Relaxed surfaces of TaS2 (R3m)

Miller indices refer to the conventional cell with roughly a = 3.3 Å, c = 19.0 Å. A slab's termination, or an adsorbate's site, needn't be the most stable one. Unless it was free, the lattice is the bulk crystal's, which may come from another functional.

A (0001) slab (4 S and 2 Ta atoms), relaxed in RPBE with the first 2 atoms held:
6
Lattice="3.3182 0 0 -1.6591 2.8736 0 0 0 24.1218" pbc="T T F"
S 0 0 10.585
S 0 1.916 13.536
S 0 0 7.421
Ta 0 1.916 9.003
Ta 1.659 0.958 15.118
S 0 1.916 16.702

A (0001) slab (4 S and 2 Ta atoms), relaxed in RPBE with the first 3 atoms held:
6
Lattice="3.3182 0 0 -1.6591 2.8736 0 0 0 24.1218" pbc="T T F"
S 0 0 6.171
Ta 0 1.916 7.753
S 0 0 9.335
S 0 1.916 14.152
Ta 1.659 0.958 15.733
S 0 1.916 17.314

A (0001) slab with H added as an adsorbate (1 H, 12 S and 6 Ta atoms), relaxed in RPBE with the first 9 atoms held:
19
Lattice="0 5.7472 0 -4.9772 2.8736 0 0 0 24.1218" pbc="T T F"
S 0 0 6.171
S -1.659 2.874 6.171
S -3.318 5.747 6.171
Ta -3.318 1.916 7.753
Ta 0 1.916 7.753
Ta -1.659 4.789 7.753
S 0 0 9.335
S -1.659 2.874 9.335
S -3.318 5.747 9.335
S -4.743 4.654 14.072
S -1.425 4.654 14.072
S -3.084 1.781 14.198
Ta -1.361 0.786 15.665
Ta -3.084 3.77 15.666
Ta -4.807 6.533 15.666
S -3.084 1.78 17.162
S -4.743 4.654 17.279
S -1.425 4.654 17.279
H -3.084 1.78 18.521

A (0001) slab (12 S and 6 Ta atoms), relaxed in RPBE with the first 9 atoms held:
18
Lattice="0 5.7472 0 -4.9772 2.8736 0 0 0 24.1218" pbc="T T F"
S 0 0 6.171
S -1.659 2.874 6.171
S -3.318 5.747 6.171
Ta -3.318 1.916 7.753
Ta 0 1.916 7.753
Ta -1.659 4.789 7.753
S 0 0 9.335
S -1.659 2.874 9.335
S -3.318 5.747 9.335
S -2.967 1.713 14.303
S -4.626 4.587 14.303
S -1.308 4.587 14.303
Ta -1.307 0.755 15.883
Ta -2.967 3.629 15.883
Ta -4.626 6.502 15.883
S -2.967 1.713 17.462
S -4.626 4.587 17.463
S -1.308 4.587 17.463

A (0001) slab with OH added as an adsorbate (1 H, 1 O, 12 S and 6 Ta atoms), relaxed in RPBE with the first 9 atoms held:
20
Lattice="0 5.7472 0 -4.9772 2.8736 0 0 0 24.1218" pbc="T T F"
S -3.318 1.916 6.17
S 0 1.916 6.17
S -1.659 4.789 6.17
Ta -1.659 0.958 7.754
Ta -3.318 3.831 7.754
Ta 0 3.831 7.754
S -3.318 1.916 9.335
S 0 1.916 9.335
S -1.659 4.789 9.335
S -1.773 2.483 13.933
S -3.423 5.352 13.935
S -0.113 5.353 14.075
Ta -0.112 1.611 15.527
Ta -1.841 4.351 15.541
Ta -3.359 7.226 15.532
S -0.113 5.367 16.973
S -1.772 2.476 17.151
S -3.433 5.351 17.155
O -0.14 5.386 18.643
H -4.613 3.312 18.905

A (0001) slab with H added as an adsorbate (1 H, 16 S and 8 Ta atoms), relaxed in r2SCAN with the first 12 atoms held:
25
Lattice="6.6363 0 0 -3.3182 5.7472 0 0 0 24.0889" pbc="T T F"
S 0 0 6.19
S 3.318 0 6.19
S -1.659 2.874 6.19
S 1.659 2.874 6.19
Ta 0 1.916 7.747
Ta 3.318 1.916 7.747
Ta -1.659 4.789 7.747
Ta 1.659 4.789 7.747
S 0 0 9.302
S 3.318 0 9.302
S -1.659 2.874 9.302
S 1.659 2.874 9.302
S 3.318 1.937 12.51
S -1.677 4.779 12.51
S 1.677 4.779 12.51
S 0 1.916 12.676
Ta 1.772 0.893 14.085
Ta 4.865 0.893 14.085
Ta 3.318 3.831 14.078
Ta 0 3.961 14.085
S 0 1.916 15.517
S 3.318 1.935 15.678
S -1.676 4.78 15.678
S 1.676 4.78 15.678
H 0 1.916 16.869

A (0001) slab with C added as an adsorbate (1 C, 12 S and 6 Ta atoms), relaxed in RPBE with the first 9 atoms held:
19
Lattice="0 5.7472 0 -4.9772 2.8736 0 0 0 24.1218" pbc="T T F"
S -3.318 1.916 6.17
S 0 1.916 6.17
S -1.659 4.789 6.17
Ta -1.659 0.958 7.754
Ta -3.318 3.831 7.754
Ta 0 3.831 7.754
S -3.318 1.916 9.335
S 0 1.916 9.335
S -1.659 4.789 9.335
S -1.61 2.587 14.237
S -3.318 5.375 14.237
S -0.05 5.461 14.237
Ta -3.318 7.348 15.677
Ta 0 1.601 15.879
Ta -1.659 4.475 15.879
S -1.728 2.519 17.538
S -3.318 5.512 17.537
S -4.908 8.266 17.538
C -3.318 7.349 17.836

A (0001) slab with N added as an adsorbate (1 N, 16 S and 8 Ta atoms), relaxed in r2SCAN with the first 12 atoms held:
25
Lattice="6.6363 0 0 -3.3182 5.7472 0 0 0 24.0889" pbc="T T F"
S 0 1.916 6.19
S 3.318 1.916 6.19
S -1.659 4.789 6.19
S 1.659 4.789 6.19
Ta 1.659 0.958 7.748
Ta 4.977 0.958 7.748
Ta 0 3.831 7.748
Ta 3.318 3.831 7.748
S 0 1.916 9.302
S 3.318 1.916 9.302
S -1.659 4.789 9.302
S 1.659 4.789 9.302
S 3.318 0 12.583
S 1.688 2.891 12.604
S 4.948 2.891 12.604
S 3.318 5.713 12.604
Ta 0 1.916 14.073
Ta 3.318 1.855 14.172
Ta -1.606 4.82 14.172
Ta 1.606 4.82 14.172
S 3.318 0 15.767
S 1.692 2.893 15.777
S 4.944 2.893 15.777
S 3.318 5.709 15.777
N 0 1.916 16.156

A (0001) slab with N added as an adsorbate (1 N, 16 S and 8 Ta atoms), relaxed in r2SCAN with the first 12 atoms held:
25
Lattice="6.6363 0 0 -3.3182 5.7472 0 0 0 24.0889" pbc="T T F"
S 0 0 6.19
S 3.318 0 6.19
S -1.659 2.874 6.19
S 1.659 2.874 6.19
Ta 0 1.916 7.747
Ta 3.318 1.916 7.747
Ta -1.659 4.789 7.747
Ta 1.659 4.789 7.747
S 0 0 9.302
S 3.318 0 9.302
S -1.659 2.874 9.302
S 1.659 2.874 9.302
S 0.046 1.942 12.556
S 3.396 1.943 12.557
S 1.722 4.843 12.557
S -1.596 4.826 12.727
Ta 5.042 0.995 14.141
Ta 1.722 1.108 14.143
Ta 0.162 3.811 14.143
Ta 3.285 3.812 14.142
S -1.593 4.827 15.614
S 0.047 1.943 15.725
S 3.398 1.944 15.724
S 1.723 4.845 15.724
N -1.594 4.827 17.127

A (0001) slab with N added as an adsorbate (1 N, 16 S and 8 Ta atoms), relaxed in r2SCAN with the first 12 atoms held:
25
Lattice="6.6363 0 0 -3.3182 5.7472 0 0 0 24.0889" pbc="T T F"
S 0 0 6.19
S 3.318 0 6.19
S -1.659 2.874 6.19
S 1.659 2.874 6.19
Ta 0 1.916 7.747
Ta 3.318 1.916 7.747
Ta -1.659 4.789 7.747
Ta 1.659 4.789 7.747
S 0 0 9.302
S 3.318 0 9.302
S -1.659 2.874 9.302
S 1.659 2.874 9.302
S 3.318 1.916 12.508
S 0 1.989 12.527
S -1.596 4.753 12.527
S 1.596 4.753 12.527
N 0 0 14.127
Ta 1.719 0.992 14.124
Ta 4.918 0.992 14.124
Ta 0 3.831 14.119
Ta 3.318 3.763 14.124
S 3.318 1.916 15.744
S 0 1.992 15.719
S -1.593 4.751 15.719
S 1.593 4.751 15.719

A (0001) slab with O added as an adsorbate (1 O, 12 S and 6 Ta atoms), relaxed in RPBE with the first 9 atoms held:
19
Lattice="0 5.7472 0 -4.9772 2.8736 0 0 0 24.1218" pbc="T T F"
S 0 0 6.171
S -1.659 2.874 6.171
S -3.318 5.747 6.171
Ta -3.318 1.916 7.753
Ta 0 1.916 7.753
Ta -1.659 4.789 7.753
S 0 0 9.335
S -1.659 2.874 9.335
S -3.318 5.747 9.335
S -4.965 4.782 14.259
S -1.647 4.782 14.259
S -3.306 1.909 14.398
Ta -1.584 0.914 15.869
Ta -0.051 3.788 15.869
Ta -3.306 3.897 15.869
S -3.306 1.909 17.364
S -4.965 4.782 17.475
S -1.647 4.782 17.475
O -3.305 1.908 18.864

A (0001) slab with O added as an adsorbate (1 O, 12 S and 6 Ta atoms), relaxed in RPBE with the first 9 atoms held:
19
Lattice="0 5.7472 0 -4.9772 2.8736 0 0 0 24.1218" pbc="T T F"
S -3.318 1.916 6.17
S 0 1.916 6.17
S -1.659 4.789 6.17
Ta -1.659 0.958 7.754
Ta -3.318 3.831 7.754
Ta 0 3.831 7.754
S -3.318 1.916 9.335
S 0 1.916 9.335
S -1.659 4.789 9.335
S -4.787 2.764 14.171
S -1.659 3.093 14.171
S -3.508 5.638 14.171
O -1.659 0.958 15.663
Ta -3.36 1.94 15.847
Ta -1.659 4.741 15.847
Ta -4.935 4.814 15.847
S -4.869 2.811 17.511
S -1.659 2.998 17.511
S -3.426 5.685 17.511

A (0001) slab with CO added as an adsorbate (1 C, 1 O, 12 S and 6 Ta atoms), relaxed in RPBE with the first 9 atoms held:
20
Lattice="0 5.7472 0 -4.9772 2.8736 0 0 0 24.1218" pbc="T T F"
S 0 0 6.171
S -1.659 2.874 6.171
S -3.318 5.747 6.171
Ta -3.318 1.916 7.753
Ta 0 1.916 7.753
Ta -1.659 4.789 7.753
S 0 0 9.335
S -1.659 2.874 9.335
S -3.318 5.747 9.335
S -3.311 1.916 14.107
S -4.97 4.788 14.106
S -1.652 4.788 14.106
Ta -1.651 0.957 15.686
Ta -3.311 3.831 15.687
Ta -4.97 6.704 15.685
S -3.311 1.914 17.266
S -4.97 4.789 17.266
S -1.651 4.789 17.266
O -4.691 3.193 21.286
C -0.121 5.075 21.673

A (0001) slab with Cl added as an adsorbate (1 Cl, 16 S and 8 Ta atoms), relaxed in r2SCAN with the first 12 atoms held:
25
Lattice="6.6363 0 0 -3.3182 5.7472 0 0 0 24.0889" pbc="T T F"
S 0 0 6.19
S 3.318 0 6.19
S -1.659 2.874 6.19
S 1.659 2.874 6.19
Ta 0 1.916 7.747
Ta 3.318 1.916 7.747
Ta -1.659 4.789 7.747
Ta 1.659 4.789 7.747
S 0 0 9.302
S 3.318 0 9.302
S -1.659 2.874 9.302
S 1.659 2.874 9.302
S 3.318 1.941 12.471
S -1.681 4.777 12.471
S 1.681 4.777 12.471
S 0 1.916 12.677
Ta 1.788 0.883 14.052
Ta 4.848 0.883 14.052
Ta 3.318 3.831 14.052
Ta 0 3.98 14.052
S 0 1.916 15.423
S 3.318 1.934 15.649
S -1.674 4.78 15.649
S 1.674 4.78 15.649
Cl 0 1.916 17.457

A (0001) slab with N added as an adsorbate (1 N, 12 S and 6 Ta atoms), relaxed in RPBE with the first 9 atoms held:
19
Lattice="0 5.7472 0 -4.9772 2.8736 0 0 0 24.1218" pbc="T T F"
S 0 0 6.171
S -1.659 2.874 6.171
S -3.318 5.747 6.171
Ta -3.318 1.916 7.753
Ta 0 1.916 7.753
Ta -1.659 4.789 7.753
S 0 0 9.335
S -1.659 2.874 9.335
S -3.318 5.747 9.335
S -3.33 1.999 14.399
S -4.965 4.872 14.399
S -1.659 4.875 14.392
Ta -1.659 1.034 15.988
Ta -3.314 3.92 15.978
Ta -0.004 3.92 15.978
S -3.437 2.041 17.584
S -4.858 4.915 17.584
S -1.659 4.84 17.734
N -1.659 6.532 18.119

A (0001) slab with N added as an adsorbate (1 N, 12 S and 6 Ta atoms), relaxed in RPBE with the first 9 atoms held:
19
Lattice="0 5.7472 0 -4.9772 2.8736 0 0 0 24.1218" pbc="T T F"
S -3.318 1.916 6.17
S 0 1.916 6.17
S -1.659 4.789 6.17
Ta -1.659 0.958 7.754
Ta -3.318 3.831 7.754
Ta 0 3.831 7.754
S -3.318 1.916 9.335
S 0 1.916 9.335
S -1.659 4.789 9.335
S -1.685 2.889 14.153
S 0 5.717 14.153
S -3.292 5.762 14.153
Ta 0 1.916 15.68
Ta -3.318 1.916 15.756
Ta -1.659 4.789 15.756
S -1.706 2.901 17.404
S 0 5.693 17.404
S -3.272 5.774 17.404
N 0 1.916 17.808

A (0001) slab with N added as an adsorbate (1 N, 12 S and 6 Ta atoms), relaxed in RPBE with the first 9 atoms held:
19
Lattice="0 5.7472 0 -4.9772 2.8736 0 0 0 24.1218" pbc="T T F"
S -3.318 1.916 6.17
S 0 1.916 6.17
S -1.659 4.789 6.17
Ta -1.659 0.958 7.754
Ta -3.318 3.831 7.754
Ta 0 3.831 7.754
S -3.318 1.916 9.335
S 0 1.916 9.335
S -1.659 4.789 9.335
S -2.056 3.107 14.073
S -3.715 5.981 14.073
S -0.396 0.233 14.217
Ta -3.651 2.113 15.694
Ta -0.396 2.222 15.694
Ta -2.119 4.986 15.693
S -0.396 0.233 17.249
S -2.055 3.107 17.293
S -3.715 5.981 17.293
N -0.396 0.234 18.781

A (0001) slab with N added as an adsorbate (1 N, 12 S and 6 Ta atoms), relaxed in RPBE with the first 9 atoms held:
19
Lattice="0 5.7472 0 -4.9772 2.8736 0 0 0 24.1218" pbc="T T F"
S -3.318 1.916 6.17
S 0 1.916 6.17
S -1.659 4.789 6.17
Ta -1.659 0.958 7.754
Ta -3.318 3.831 7.754
Ta 0 3.831 7.754
S -3.318 1.916 9.335
S 0 1.916 9.335
S -1.659 4.789 9.335
S -4.914 2.837 14.2
S -1.659 2.946 14.2
S -3.381 5.711 14.2
N -1.659 0.958 15.866
Ta -3.407 1.967 15.874
Ta -1.659 4.687 15.874
Ta -4.888 4.841 15.874
S -4.918 2.839 17.548
S -1.659 2.942 17.548
S -3.377 5.713 17.548

A (0001) slab with S added as an adsorbate (17 S and 8 Ta atoms), relaxed in r2SCAN with the first 12 atoms held:
25
Lattice="6.6363 0 0 -3.3182 5.7472 0 0 0 24.0889" pbc="T T F"
S 0 0 6.19
S 3.318 0 6.19
S -1.659 2.874 6.19
S 1.659 2.874 6.19
Ta 0 1.916 7.747
Ta 3.318 1.916 7.747
Ta -1.659 4.789 7.747
Ta 1.659 4.789 7.747
S 0 0 9.302
S 3.318 0 9.302
S -1.659 2.874 9.302
S 1.659 2.874 9.302
S 3.318 1.942 12.554
S -1.682 4.776 12.554
S 1.682 4.776 12.554
S 0 1.916 12.721
Ta 1.762 0.898 14.127
Ta 4.874 0.898 14.127
Ta 3.318 3.831 14.142
Ta 0 3.951 14.127
S 0 1.916 15.591
S 3.318 1.931 15.719
S -1.672 4.782 15.719
S 1.672 4.782 15.719
S 0 1.916 17.538

A (0001) slab with S added as an adsorbate (17 S and 8 Ta atoms), relaxed in r2SCAN with the first 12 atoms held:
25
Lattice="6.6363 0 0 -3.3182 5.7472 0 0 0 24.0889" pbc="T T F"
S 0 1.916 6.19
S 3.318 1.916 6.19
S -1.659 4.789 6.19
S 1.659 4.789 6.19
Ta 1.659 0.958 7.748
Ta 4.977 0.958 7.748
Ta 0 3.831 7.748
Ta 3.318 3.831 7.748
S 0 1.916 9.302
S 3.318 1.916 9.302
S -1.659 4.789 9.302
S 1.659 4.789 9.302
S 3.318 0.026 12.555
S 1.681 2.861 12.555
S 4.955 2.861 12.555
S 0 0 12.721
Ta 3.318 1.916 14.144
Ta 0 2.035 14.129
Ta -1.556 4.73 14.129
Ta 1.556 4.73 14.129
S 0 0 15.592
S 3.318 0.014 15.72
S 1.672 2.866 15.72
S 4.965 2.866 15.72
S 0 0 17.538
